Relaxed structures from a DFT study of these cases:
- an O dangling bond (backed by two Al) with added H near the interface of amorphous Al2O3 on monolayer MoS2
- an O dangling bond (backed by two Al) near the interface of amorphous Al2O3 on monolayer MoS2

They can include metastable forms and reference structures, such as a clean host or a free molecule. Learned potentials proposed many of the starting structures, and made any amorphous part.

A periodic cell (Al60H7Mo16O94S32, charge -1), relaxed in r2SCAN+rVV10:
209
Lattice="12.6898 0 0 0 10.9897 0 0 0 19.6064" pbc="T T T"
S 0.333 7.206 1.441
S 0.3 1.721 1.533
S 3.509 1.714 1.467
S 6.673 1.716 1.462
S 9.843 1.712 1.468
S 1.901 4.452 1.494
S 5.082 4.459 1.465
S 8.256 4.461 1.46
S 11.439 4.456 1.463
S 3.507 7.201 1.461
S 6.67 7.208 1.469
S 9.838 7.216 1.457
S 1.931 9.949 1.463
S 5.09 9.952 1.468
S 8.257 9.955 1.463
S 11.412 9.958 1.46
Mo 1.921 0.797 3.022
Mo 5.091 0.797 3.023
Mo 8.254 0.797 3.021
Mo 11.418 0.785 3.038
Mo 3.501 3.542 3.033
Mo 6.672 3.545 3.024
Mo 9.846 3.553 3.022
Mo 1.916 6.295 3.018
Mo 5.087 6.285 3.028
Mo 8.259 6.291 3.018
Mo 11.434 6.298 3.004
Mo 0.316 9.038 2.997
Mo 3.511 9.029 3.025
Mo 6.678 9.039 3.028
Mo 9.843 9.045 3.028
Mo 0.32 3.558 3.063
S 1.901 9.936 4.538
S 0.326 1.706 4.599
S 3.508 1.703 4.575
S 6.673 1.714 4.584
S 9.835 1.721 4.579
S 1.92 4.476 4.599
S 5.088 4.455 4.59
S 8.259 4.461 4.582
S 11.417 4.494 4.576
S 0.326 7.213 4.565
S 3.5 7.2 4.585
S 6.676 7.205 4.585
S 9.851 7.209 4.571
S 11.435 9.944 4.584
S 5.09 9.956 4.585
S 8.26 9.959 4.588
H 2.018 10.6 6.56
H 8.411 6.925 6.77
H 9.176 2.014 7.092
H 3.278 2.33 7.285
O 2.304 2.629 7.327
O 11.419 3.528 7.325
O 2.357 10.882 7.426
O 11.689 6.597 7.694
O 8.569 6.882 7.725
O 10.596 9.155 7.652
O 12.418 0.636 7.818
O 4.772 2.029 7.767
O 9.554 1.652 7.899
O 0.805 8.898 7.851
O 6.685 4.556 8.023
O 3.893 4.778 8.11
Al 12.04 4.908 8.114
O 1.113 5.344 8.052
Al 1.417 1.294 8.192
Al 11.371 2.058 8.215
Al 10.273 7.568 8.204
Al 12.048 9.877 8.215
Al 0.821 7.148 8.297
O 2.78 7.567 8.31
Al 5.291 3.596 8.407
O 4.613 9.88 8.437
Al 2.227 4.042 8.463
Al 2.58 9.369 8.467
Al 7.173 6.07 8.626
O 5.666 7.129 8.594
Al 5.212 0.603 8.691
Al 4.005 6.406 8.77
O 6.884 1.062 9.117
O 0.539 2.748 9.151
Al 8.599 1.396 9.399
Al 5.595 8.723 9.387
O 2.416 1.099 9.644
O 11.607 4.857 9.852
O 10.145 7.259 9.914
O 10.95 1.94 9.973
O 0.292 7.319 10.001
O 12.071 9.905 10
O 9.42 0.044 10.181
O 5.288 3.368 10.199
O 2.645 3.745 10.152
O 2.219 9.651 10.23
O 7.651 6.198 10.327
O 6.965 9.332 10.261
O 4.91 0.537 10.503
O 3.745 6.152 10.525
Al 1.622 2.355 10.636
O 8.066 2.569 10.639
Al 11.78 3.329 10.716
Al 11.28 0.284 10.831
Al 11.575 6.438 10.77
Al 6.25 1.909 10.874
O 4.711 8.559 10.901
Al 0.632 8.857 10.91
Al 3.173 0.15 10.957
Al 4.022 4.433 11.108
Al 8.303 10.102 11.123
O 0.249 0.898 11.379
Al 8.982 7.182 11.354
Al 3.484 7.547 11.649
O 0.515 3.242 11.823
Al 6.879 5.614 11.794
Al 5.681 9.943 11.77
O 9.238 8.857 11.91
O 7.102 0.18 12.003
O 10.575 3.57 12.047
O 2.657 1.67 12.132
Al 8.869 3.127 12.077
O 10.283 6.246 12.11
O 1.824 7.936 12.135
O 12.615 5.708 12.245
O 5.356 4.96 12.283
O 12.11 8.42 12.31
O 3.953 10.35 12.431
O 10.704 10.851 12.513
O 5.914 2.272 12.636
O 2.916 4.375 12.631
O 7.737 4.316 12.693
O 7.773 6.801 12.756
Al 0.797 1.533 12.921
Al 1.042 4.431 13.091
Al 10.977 4.971 13.118
Al 0.525 7.172 13.133
Al 10.658 9.146 13.139
O 8.861 1.807 13.21
O 6.251 9.024 13.202
O 4.07 7.128 13.331
Al 7.132 1.238 13.643
Al 3.247 2.699 13.615
Al 10.352 1.05 13.739
Al 6.125 3.811 13.696
O 1.453 0.033 13.796
Al 3.188 10.812 13.89
Al 3.435 5.589 14.017
O 12.038 1.562 14.079
O 1.516 2.863 14.123
Al 8.131 5.745 14.132
O 1.615 5.876 14.129
Al 4.969 8.396 14.192
O 12.219 4.357 14.307
O 9.662 4.824 14.324
O 4.375 3.88 14.483
O 9.494 8.585 14.503
O 3.782 1.289 14.667
O 12.165 7.15 14.652
O 6.916 2.615 14.835
O 6.578 5.248 14.819
Al 7.583 9.126 14.805
O 11.75 9.725 14.832
O 7.016 10.889 14.825
O 3.703 9.489 14.956
Al 0.285 10.939 15.107
O 9.801 0.416 15.225
Al 12.621 2.829 15.394
O 6.088 8.238 15.522
Al 0.082 5.651 15.67
O 3.691 5.865 15.818
O 8.464 6.573 15.757
Al 10.116 7.176 15.771
Al 9.95 4.349 16.045
Al 12.579 8.369 15.987
O 0.58 1.304 16.234
O 10.845 2.824 16.223
O 1.174 9.623 16.171
Al 10.106 9.87 16.221
Al 4.473 4.329 16.252
Al 4.116 1.425 16.426
O 11.028 5.701 16.387
O 0.713 4.125 16.478
Al 2.897 9.53 16.533
O 8.298 9.61 16.487
Al 7.082 2.748 16.602
Al 7.127 5.509 16.618
O 1.011 6.995 16.62
Al 7.13 0.023 16.672
Al 9.949 1.357 16.742
O 3.403 3.012 16.816
O 8.379 4.14 16.798
O 10.957 8.346 16.779
O 5.778 1.308 16.894
O 5.954 4.079 17.067
Al 2.682 6.616 17.116
O 3.034 0.2 17.224
O 8.219 1.444 17.156
Al 5.609 8.081 17.208
O 3.678 8.142 17.331
O 10.721 0.012 17.497
Al 2.015 3.821 17.607
Al 1.355 0.776 17.709
O 6.34 6.643 17.703
O 5.991 9.787 17.716
O 2.674 5.284 18.206
H 5.441 10.241 18.365
H 12.155 10.775 18.398
O 1.576 2.375 18.56
O 0.403 10.802 18.743
H 0.973 2.396 19.326

A periodic cell (Al60H7Mo16O94S32, charge +4, net moment 1 μB), relaxed in r2SCAN+rVV10:
209
Lattice="12.6898 0 0 0 10.9897 0 0 0 19.6064" pbc="T T T"
S 0.572 6.988 1.542
S 0.547 1.492 1.638
S 3.74 1.498 1.563
S 6.912 1.5 1.567
S 10.083 1.493 1.572
S 2.154 4.243 1.588
S 5.327 4.242 1.563
S 8.497 4.244 1.565
S 11.677 4.24 1.558
S 3.751 6.985 1.551
S 6.914 6.991 1.562
S 10.078 6.999 1.557
S 2.165 9.735 1.563
S 5.332 9.743 1.561
S 8.498 9.744 1.564
S 11.653 9.74 1.571
Mo 2.161 0.574 3.121
Mo 5.323 0.586 3.118
Mo 8.491 0.582 3.122
Mo 11.659 0.567 3.138
Mo 3.745 3.329 3.124
Mo 6.91 3.333 3.12
Mo 10.086 3.334 3.117
Mo 2.16 6.082 3.105
Mo 5.327 6.072 3.112
Mo 8.497 6.076 3.111
Mo 11.671 6.082 3.1
Mo 0.56 8.818 3.093
Mo 3.752 8.811 3.106
Mo 6.915 8.826 3.112
Mo 10.078 8.826 3.121
Mo 0.565 3.343 3.15
S 11.662 4.268 4.64
S 0.571 6.996 4.648
S 2.155 9.705 4.63
S 0.569 1.491 4.679
S 3.743 1.493 4.665
S 6.907 1.502 4.674
S 10.08 1.501 4.666
S 5.33 4.247 4.674
S 8.498 4.249 4.67
S 2.168 4.268 4.669
S 3.748 6.987 4.666
S 6.911 6.995 4.664
S 10.086 6.993 4.656
S 5.329 9.737 4.664
S 8.495 9.739 4.674
S 11.674 9.718 4.673
H 1.82 10.695 6.606
H 8.255 7.112 6.794
H 8.958 2.322 7.137
H 3.183 2.404 7.32
O 2.202 2.722 7.345
O 11.355 3.592 7.297
O 2.206 0.005 7.439
O 11.617 6.676 7.651
O 8.483 6.991 7.727
O 10.515 9.252 7.727
O 12.288 0.73 7.811
O 9.361 1.799 7.839
O 4.65 2.134 7.758
O 0.719 8.987 7.854
O 6.639 4.634 8.015
O 1.04 5.429 8.005
Al 11.173 2.104 8.135
O 3.848 4.893 8.051
Al 11.973 4.989 8.079
Al 1.286 1.411 8.218
Al 10.196 7.625 8.19
Al 11.989 9.972 8.222
Al 0.751 7.231 8.277
O 2.692 7.659 8.312
Al 5.227 3.695 8.38
Al 2.207 4.183 8.403
O 4.46 9.985 8.432
Al 2.494 9.47 8.469
Al 7.096 6.16 8.625
O 5.592 7.226 8.564
Al 5.078 0.704 8.688
Al 3.938 6.509 8.749
O 6.741 1.193 9.11
O 0.442 2.821 9.228
Al 5.464 8.812 9.35
Al 8.448 1.508 9.361
O 2.329 1.187 9.651
O 11.54 4.909 9.812
O 10.818 1.995 9.911
O 10.082 7.269 9.888
O 0.194 7.388 9.981
O 9.268 0.117 10.1
O 2.597 3.91 10.111
O 12.015 10.041 10.055
O 5.201 3.48 10.181
O 6.808 9.463 10.223
O 2.099 9.737 10.248
O 7.556 6.284 10.341
O 4.821 0.623 10.516
O 3.697 6.242 10.51
Al 1.665 2.527 10.601
O 7.971 2.642 10.647
Al 11.741 3.357 10.616
Al 11.496 6.462 10.739
Al 11.003 0.355 10.75
Al 6.145 2.039 10.844
Al 3.09 0.21 10.95
O 4.588 8.65 10.873
Al 0.564 8.878 10.927
Al 3.979 4.55 11.106
Al 8.168 10.164 11.059
Al 8.916 7.198 11.302
O 0.046 0.976 11.366
Al 3.387 7.616 11.631
Al 5.566 10.041 11.713
O 0.436 3.185 11.814
Al 6.804 5.719 11.826
O 9.142 8.901 11.764
O 7.045 0.21 12.047
O 10.539 3.585 12.006
O 2.562 1.727 12.107
Al 8.813 3.206 12.056
O 10.212 6.276 12.103
O 1.716 7.963 12.139
O 12.551 5.701 12.228
O 5.296 5.032 12.308
O 12.003 8.446 12.31
O 3.865 10.413 12.424
O 10.573 10.92 12.457
O 5.862 2.348 12.625
O 2.838 4.42 12.627
O 7.706 4.412 12.698
O 7.724 6.906 12.789
Al 0.784 1.578 12.936
Al 10.494 9.195 12.973
Al 0.973 4.442 13.103
Al 10.933 4.981 13.091
Al 0.412 7.184 13.13
O 8.815 1.889 13.22
O 6.119 9.093 13.164
O 3.962 7.172 13.314
Al 7.094 1.305 13.602
Al 3.216 2.754 13.607
O 1.38 0.048 13.75
Al 10.325 1.143 13.684
Al 6.077 3.879 13.702
Al 3.119 10.848 13.891
Al 3.349 5.639 14.025
O 12.006 1.571 14.072
O 1.477 2.884 14.123
Al 8.129 5.786 14.114
O 1.509 5.91 14.149
Al 4.843 8.431 14.173
O 12.168 4.347 14.303
O 9.659 4.863 14.347
O 9.298 8.911 14.361
O 4.325 3.939 14.485
Al 7.42 9.094 14.52
O 3.719 1.332 14.647
O 11.99 7.119 14.68
O 6.855 2.633 14.834
O 6.58 5.3 14.826
O 11.67 9.758 14.83
O 7.065 10.885 14.853
O 3.631 9.534 14.958
Al 0.236 10.955 15.09
O 9.776 0.504 15.22
Al 12.592 2.838 15.404
O 6.028 8.277 15.461
Al 0.077 5.631 15.668
O 8.509 6.661 15.712
O 3.615 5.912 15.826
Al 10.217 6.998 15.848
Al 10.061 9.795 15.876
Al 12.522 8.379 15.974
Al 9.921 4.327 16.053
O 1.103 9.64 16.146
O 10.795 2.81 16.234
O 0.507 1.298 16.252
Al 4.409 4.381 16.258
Al 4.024 1.482 16.408
O 8.235 9.754 16.442
O 0.693 4.117 16.472
O 11.056 5.596 16.502
Al 2.829 9.562 16.537
Al 7.001 2.816 16.601
Al 7.105 5.56 16.601
O 0.944 7.025 16.599
Al 6.961 0.101 16.699
Al 9.796 1.444 16.719
O 10.845 8.366 16.716
O 3.346 3.064 16.83
O 8.337 4.165 16.781
O 5.687 1.371 16.872
O 5.902 4.153 17.062
Al 2.614 6.657 17.134
O 10.712 0.01 17.245
O 2.981 0.238 17.198
O 8.116 1.471 17.189
Al 5.543 8.105 17.154
O 3.629 8.179 17.324
Al 1.964 3.859 17.641
Al 1.331 0.811 17.716
O 6.362 6.726 17.674
O 5.952 9.816 17.687
O 2.588 5.338 18.241
H 5.416 10.223 18.379
O 1.516 2.398 18.582
H 12.38 10.452 18.575
O 0.584 10.72 18.817
H 0.976 2.419 19.387

A periodic cell (Al60H7Mo16O94S32, net moment 1 μB), relaxed in r2SCAN+rVV10:
209
Lattice="12.6898 0 0 0 10.9897 0 0 0 19.6064" pbc="T T T"
S 0.348 7.157 1.448
S 0.318 1.675 1.54
S 3.523 1.671 1.472
S 6.687 1.673 1.468
S 9.859 1.666 1.475
S 1.921 4.409 1.502
S 5.098 4.415 1.47
S 8.27 4.416 1.467
S 11.455 4.409 1.469
S 3.523 7.156 1.466
S 6.686 7.163 1.473
S 9.854 7.17 1.462
S 1.945 9.907 1.47
S 5.105 9.909 1.473
S 8.272 9.912 1.468
S 11.427 9.916 1.466
Mo 11.434 0.74 3.043
Mo 1.936 0.752 3.027
Mo 5.105 0.754 3.027
Mo 8.268 0.753 3.025
Mo 3.518 3.499 3.038
Mo 6.685 3.502 3.028
Mo 9.861 3.506 3.025
Mo 1.932 6.25 3.022
Mo 5.103 6.242 3.03
Mo 8.273 6.247 3.021
Mo 11.448 6.251 3.008
Mo 0.331 8.992 2.997
Mo 3.526 8.984 3.026
Mo 6.692 8.996 3.029
Mo 9.858 9 3.028
Mo 0.337 3.513 3.068
S 1.916 9.888 4.538
S 0.343 1.661 4.601
S 3.524 1.66 4.578
S 6.687 1.671 4.586
S 9.851 1.675 4.581
S 1.938 4.432 4.6
S 5.105 4.413 4.592
S 8.273 4.417 4.583
S 11.432 4.444 4.575
S 0.341 7.169 4.565
S 3.518 7.157 4.587
S 6.691 7.162 4.586
S 9.866 7.165 4.571
S 5.105 9.912 4.585
S 8.275 9.914 4.588
S 11.449 9.896 4.585
H 1.982 10.583 6.568
H 8.393 6.952 6.774
H 9.201 2.183 7.159
H 3.293 2.338 7.279
O 2.316 2.635 7.307
O 11.417 3.547 7.313
O 2.358 10.884 7.409
O 10.595 9.167 7.639
O 11.684 6.61 7.685
O 8.563 6.896 7.725
O 12.421 0.646 7.807
O 4.775 2.036 7.756
O 0.805 8.909 7.841
O 9.562 1.702 7.91
O 6.683 4.565 8.013
O 1.11 5.355 8.042
O 3.888 4.784 8.104
Al 12.038 4.925 8.112
Al 1.427 1.3 8.176
Al 11.401 2.083 8.23
Al 10.269 7.579 8.2
Al 12.05 9.889 8.209
Al 0.825 7.16 8.295
O 2.778 7.575 8.302
Al 5.288 3.606 8.402
O 4.607 9.888 8.437
Al 2.219 4.043 8.455
Al 2.587 9.379 8.466
Al 7.167 6.078 8.627
O 5.66 7.136 8.592
Al 5.21 0.613 8.692
Al 3.999 6.412 8.768
O 6.88 1.078 9.116
O 0.545 2.754 9.115
Al 8.593 1.417 9.396
Al 5.591 8.729 9.389
O 2.417 1.106 9.633
O 11.6 4.872 9.849
O 10.14 7.275 9.91
O 10.972 1.957 9.988
O 0.288 7.332 9.996
O 12.068 9.915 9.992
O 2.632 3.75 10.148
O 9.42 0.065 10.171
O 5.279 3.379 10.193
O 2.219 9.658 10.227
O 7.645 6.208 10.328
O 6.961 9.345 10.259
O 4.907 0.548 10.501
O 3.733 6.161 10.522
Al 1.607 2.357 10.624
O 8.06 2.586 10.641
Al 11.754 3.361 10.739
Al 11.286 0.298 10.825
Al 11.568 6.458 10.767
Al 6.243 1.923 10.87
O 4.711 8.565 10.906
Al 0.632 8.869 10.907
Al 3.17 0.161 10.954
Al 4.009 4.442 11.103
Al 8.3 10.122 11.112
Al 8.972 7.197 11.349
O 0.264 0.894 11.373
Al 3.476 7.555 11.647
O 0.502 3.247 11.816
Al 6.867 5.633 11.795
Al 5.678 9.954 11.769
O 9.23 8.873 11.903
O 7.1 0.192 12.003
O 2.652 1.68 12.129
Al 8.853 3.145 12.083
O 10.557 3.592 12.061
O 10.275 6.268 12.109
O 1.816 7.945 12.135
O 12.605 5.717 12.244
O 5.346 4.97 12.279
O 12.103 8.431 12.306
O 3.951 10.361 12.43
O 10.703 10.866 12.505
O 5.91 2.288 12.633
O 2.903 4.388 12.63
O 7.729 4.337 12.702
O 7.763 6.821 12.757
Al 0.801 1.537 12.918
Al 1.032 4.439 13.086
Al 10.968 4.996 13.124
Al 0.515 7.183 13.133
Al 10.646 9.158 13.119
O 8.855 1.822 13.214
O 6.245 9.039 13.211
O 4.059 7.136 13.332
Al 7.122 1.254 13.638
Al 3.241 2.712 13.609
Al 10.354 1.072 13.722
Al 6.116 3.827 13.693
O 1.451 0.041 13.801
Al 3.186 10.824 13.888
Al 3.419 5.601 14.02
O 12.037 1.57 14.076
O 1.509 2.871 14.12
Al 8.119 5.763 14.133
O 1.599 5.887 14.133
Al 4.955 8.404 14.192
O 12.21 4.366 14.306
O 9.657 4.854 14.331
O 4.368 3.894 14.479
O 9.489 8.628 14.509
O 3.777 1.303 14.664
O 12.143 7.158 14.653
O 6.907 2.63 14.836
O 6.567 5.265 14.826
Al 7.56 9.14 14.797
O 11.739 9.742 14.84
O 7.012 10.908 14.823
O 3.693 9.5 14.956
Al 0.281 10.95 15.107
O 9.798 0.435 15.216
Al 12.62 2.841 15.388
O 6.074 8.248 15.524
Al 0.081 5.659 15.667
O 3.674 5.87 15.827
O 8.46 6.596 15.756
Al 10.124 7.167 15.771
Al 9.945 4.36 16.047
Al 12.57 8.379 15.99
O 0.562 1.312 16.243
O 10.835 2.832 16.219
Al 4.477 4.34 16.242
O 1.161 9.64 16.185
Al 10.082 9.848 16.153
Al 4.111 1.441 16.421
O 11.031 5.702 16.399
O 0.71 4.132 16.475
Al 2.888 9.539 16.531
O 8.284 9.628 16.483
Al 7.073 2.765 16.602
Al 7.124 5.527 16.622
O 1.003 7.009 16.617
Al 7.116 0.035 16.671
Al 9.923 1.379 16.725
O 3.403 3.03 16.819
O 8.374 4.154 16.8
O 10.944 8.353 16.777
O 5.771 1.323 16.896
O 5.95 4.097 17.074
Al 2.671 6.628 17.123
O 3.034 0.212 17.222
O 8.209 1.455 17.161
Al 5.6 8.095 17.21
O 3.668 8.155 17.338
O 10.726 0.016 17.446
Al 2.013 3.838 17.604
Al 1.362 0.789 17.705
O 6.341 6.662 17.713
O 5.982 9.804 17.719
O 2.645 5.305 18.228
H 5.397 10.274 18.323
H 12.196 10.752 18.427
O 1.578 2.388 18.563
O 0.433 10.814 18.769
H 0.955 2.417 19.308

A periodic cell (Al60H7Mo16O94S32, charge +2, net moment 1 μB), relaxed in r2SCAN+rVV10:
209
Lattice="12.6898 0 0 0 10.9897 0 0 0 19.6064" pbc="T T T"
S 3.549 1.662 1.501
S 6.714 1.665 1.496
S 9.886 1.659 1.504
S 1.95 4.402 1.528
S 5.127 4.408 1.498
S 8.299 4.41 1.494
S 11.482 4.405 1.495
S 3.552 7.149 1.494
S 0.377 7.154 1.476
S 6.714 7.156 1.501
S 9.881 7.164 1.491
S 1.971 9.899 1.502
S 5.134 9.903 1.5
S 8.3 9.905 1.497
S 11.457 9.906 1.5
S 0.345 1.661 1.571
Mo 1.96 6.243 3.047
Mo 8.3 6.24 3.048
Mo 11.477 6.246 3.034
Mo 0.36 8.985 3.03
Mo 1.964 0.742 3.057
Mo 5.131 0.748 3.055
Mo 8.295 0.746 3.052
Mo 11.461 0.731 3.073
Mo 0.364 3.506 3.091
Mo 3.547 3.492 3.064
Mo 6.714 3.496 3.054
Mo 9.888 3.502 3.051
Mo 5.131 6.235 3.056
Mo 3.555 8.976 3.052
Mo 6.72 8.988 3.056
Mo 9.884 8.992 3.057
S 0.37 1.655 4.625
S 3.551 1.655 4.605
S 6.714 1.665 4.612
S 9.878 1.669 4.603
S 1.966 4.426 4.62
S 5.134 4.406 4.616
S 8.301 4.412 4.608
S 11.461 4.439 4.593
S 3.547 7.149 4.611
S 0.371 7.16 4.591
S 6.719 7.156 4.611
S 9.893 7.158 4.596
S 1.95 9.879 4.571
S 5.133 9.904 4.609
S 8.301 9.906 4.614
S 11.476 9.887 4.614
H 1.975 10.662 6.591
H 8.382 7.001 6.791
H 9.051 1.983 7.057
H 3.241 2.367 7.319
O 11.414 3.541 7.321
O 2.262 2.681 7.355
O 2.304 10.944 7.458
O 11.671 6.637 7.684
O 8.557 6.938 7.741
O 12.374 0.68 7.826
O 4.717 2.086 7.768
O 10.584 9.215 7.77
O 9.464 1.667 7.867
O 0.79 8.943 7.879
O 6.688 4.597 8.025
O 1.094 5.387 8.028
O 3.905 4.848 8.071
Al 12.023 4.942 8.091
Al 1.362 1.359 8.224
Al 11.258 2.055 8.157
Al 10.259 7.591 8.227
Al 12.064 9.932 8.242
Al 0.808 7.186 8.299
O 2.758 7.611 8.335
Al 5.287 3.648 8.389
Al 2.261 4.138 8.415
Al 2.566 9.42 8.488
O 4.547 9.924 8.458
Al 7.163 6.114 8.635
O 5.66 7.182 8.592
Al 5.152 0.652 8.686
Al 4.007 6.463 8.766
O 6.824 1.102 9.096
O 0.496 2.772 9.237
Al 8.524 1.418 9.38
Al 5.552 8.766 9.389
O 2.381 1.138 9.668
O 11.596 4.873 9.829
O 10.874 1.938 9.931
O 10.14 7.255 9.929
O 0.26 7.35 10.003
O 2.653 3.852 10.119
O 12.094 10.001 10.076
O 9.339 0.046 10.162
O 5.269 3.426 10.19
O 7.633 6.227 10.345
O 6.91 9.373 10.278
O 2.182 9.693 10.267
O 4.882 0.596 10.506
O 3.762 6.189 10.524
Al 1.708 2.473 10.615
O 8.024 2.57 10.645
Al 11.789 3.314 10.629
Al 11.074 0.298 10.799
Al 11.562 6.427 10.766
Al 6.2 1.968 10.86
O 4.674 8.593 10.911
Al 3.17 0.175 10.964
Al 0.642 8.838 10.951
Al 4.035 4.489 11.114
Al 8.252 10.098 11.137
O 0.107 0.932 11.38
Al 8.979 7.165 11.355
Al 3.472 7.555 11.659
O 0.487 3.15 11.824
Al 6.866 5.641 11.813
Al 5.659 9.948 11.782
O 9.218 8.853 11.887
O 10.58 3.549 12.003
O 7.088 0.158 12.059
O 2.617 1.68 12.119
Al 8.861 3.138 12.061
O 10.287 6.24 12.126
O 1.806 7.917 12.15
O 12.623 5.666 12.235
O 5.347 4.981 12.309
O 12.098 8.416 12.331
O 3.957 10.384 12.441
O 10.648 10.857 12.505
O 5.893 2.286 12.636
O 2.899 4.363 12.627
O 7.735 4.33 12.693
O 7.78 6.815 12.783
Al 0.827 1.537 12.951
Al 1.031 4.404 13.114
Al 10.974 4.931 13.104
Al 0.504 7.142 13.145
Al 10.619 9.141 13.099
O 8.853 1.823 13.21
O 6.228 9.006 13.22
O 4.045 7.121 13.34
Al 7.13 1.244 13.632
Al 3.262 2.7 13.621
Al 10.349 1.078 13.729
Al 6.117 3.818 13.706
O 1.444 0.005 13.756
Al 3.187 10.794 13.906
Al 3.419 5.582 14.034
O 12.045 1.542 14.072
O 1.524 2.846 14.131
Al 8.148 5.718 14.129
O 1.592 5.856 14.149
Al 4.94 8.366 14.217
O 12.214 4.32 14.305
O 9.673 4.79 14.328
O 4.366 3.886 14.495
O 9.463 8.664 14.496
O 3.764 1.281 14.671
O 12.123 7.122 14.667
Al 7.53 9.067 14.697
O 6.9 2.595 14.84
O 6.594 5.242 14.829
O 7.043 10.852 14.845
O 11.729 9.729 14.856
O 3.703 9.479 14.971
Al 0.301 10.911 15.1
O 9.813 0.43 15.225
Al 12.611 2.804 15.413
O 6.088 8.226 15.53
Al 0.089 5.617 15.68
O 8.494 6.583 15.735
O 3.685 5.869 15.831
Al 10.169 7.108 15.77
Al 12.588 8.334 16.008
Al 9.954 4.316 16.052
O 1.179 9.594 16.145
Al 10.162 9.834 16.076
O 0.558 1.265 16.244
O 10.837 2.786 16.236
Al 4.456 4.329 16.274
Al 4.085 1.425 16.434
O 11.045 5.649 16.411
O 8.31 9.691 16.445
O 0.709 4.094 16.484
Al 7.067 2.761 16.609
Al 7.137 5.508 16.619
O 1.005 6.973 16.627
Al 2.896 9.517 16.551
Al 7.061 0.05 16.692
Al 9.906 1.346 16.747
O 3.388 3.009 16.828
O 8.377 4.129 16.793
O 10.945 8.326 16.764
O 5.749 1.314 16.892
O 5.948 4.09 17.073
Al 2.677 6.606 17.137
O 3.019 0.19 17.226
O 8.19 1.434 17.168
Al 5.6 8.063 17.218
O 3.682 8.133 17.349
O 10.693 10.951 17.475
Al 2.002 3.81 17.629
Al 1.353 0.766 17.724
O 6.381 6.652 17.714
O 6.019 9.774 17.72
O 2.667 5.273 18.224
H 5.516 10.195 18.428
H 12.2 10.679 18.46
O 1.556 2.359 18.575
O 0.448 10.738 18.755
H 0.966 2.384 19.349
